Relaxed surfaces of Zn4As3Ga2I5 (Pmm2)

Miller indices refer to the conventional cell with roughly a = 4.1 Å, b = 16.8 Å, c = 5.9 Å. A slab's termination, or an adsorbate's site, needn't be the most stable one. Unless it was free, the lattice is the bulk crystal's, which may come from another functional.

A (010) slab (6 As, 4 Ga, 10 I and 8 Zn atoms), relaxed in r2SCAN:
28
Lattice="5.9481 0 0 0 8.2219 0 0 0 31.1661" pbc="T T F"
I 4.452 6.323 6.584
Zn 0.289 6.318 8.249
I 1.498 0.189 9.18
I 1.489 4.213 9.172
I 4.548 2.2 11.418
I 4.568 6.311 11.376
Zn 0.431 0.139 11.595
Zn 0.435 4.262 11.589
As 1.636 0.151 13.634
As 1.636 4.249 13.631
Ga 2.989 2.2 13.84
Ga 2.953 6.311 13.864
Zn 0.043 0.145 15.584
As 4.666 2.201 15.591
Zn 0.043 4.256 15.582
As 4.666 6.312 15.575
Ga 2.953 2.2 17.302
Ga 2.989 6.311 17.327
As 1.636 0.138 17.535
As 1.636 4.262 17.533
Zn 0.435 0.151 19.577
Zn 0.431 4.25 19.571
I 4.548 6.311 19.749
I 4.568 2.2 19.79
I 1.489 0.102 21.994
I 1.498 4.299 21.986
Zn 0.289 2.207 22.917
I 4.452 2.212 24.582

A (010) slab (3 As, 2 Ga, 5 I and 4 Zn atoms), relaxed in r2SCAN with the first 5 atoms held:
14
Lattice="4.111 0 0 0 5.9481 0 0 0 29.0202" pbc="T T F"
I 0 1.643 11.399
I 2.055 4.558 13.545
Zn 0 0.394 13.733
As 0 1.634 15.756
Ga 2.055 2.969 15.98
I 0 1.621 7.066
Zn 0 0.107 9.047
I 2.055 4.48 9.368
Zn 0 0.064 17.654
As 2.055 4.678 17.764
Ga 2.055 2.882 19.343
As 0 1.653 19.72
Zn 0 0.06 21.404
I 2.055 4.764 22.494
